Relaxed surfaces of TcAlGe (P4/mmm)

Miller indices refer to the conventional cell with roughly a = 3.2 Å, c = 8.2 Å. A slab's termination, or an adsorbate's site, needn't be the most stable one. Unless it was free, the lattice is the bulk crystal's, which may come from another functional.

A (001) slab (4 Al, 4 Ge and 4 Tc atoms), relaxed in r2SCAN with the first 4 atoms held:
12
Lattice="3.2253 0 0 0 3.2253 0 0 0 29.3518" pbc="T T F"
Tc 0 0 12.683
Al 1.613 1.613 13.965
Ge 0 0 15.387
Tc 1.613 1.613 16.767
Ge 0 0 7.294
Tc 1.613 1.613 8.693
Ge 0 0 9.997
Al 1.613 1.613 11.408
Ge 0 0 18.159
Al 1.613 1.613 19.549
Tc 0 0 20.842
Al 1.613 1.613 22.095

A (110) slab (10 Al, 10 Ge and 10 Tc atoms), relaxed in r2SCAN:
30
Lattice="4.5613 0 0 0 8.1672 0 0 0 23.5626" pbc="T T F"
Tc 0 0 7.233
Ge 0 2.722 7.172
Ge 0 5.445 7.172
Al 2.281 1.331 7.258
Al 2.281 6.836 7.258
Tc 2.281 4.084 7.414
Tc 2.281 0 9.506
Al 0 1.291 9.467
Ge 2.281 2.722 9.527
Tc 0 4.084 9.536
Ge 2.281 5.445 9.527
Al 0 6.876 9.467
Tc 0 0 11.781
Al 2.281 1.288 11.781
Ge 0 2.704 11.781
Tc 2.281 4.084 11.781
Ge 0 5.463 11.781
Al 2.281 6.88 11.781
Ge 2.281 2.722 14.036
Tc 0 4.084 14.027
Ge 2.281 5.445 14.036
Tc 2.281 0 14.057
Al 0 1.291 14.095
Al 0 6.876 14.095
Tc 2.281 4.084 16.149
Tc 0 0 16.33
Al 2.281 1.331 16.305
Al 2.281 6.836 16.305
Ge 0 2.722 16.39
Ge 0 5.445 16.39
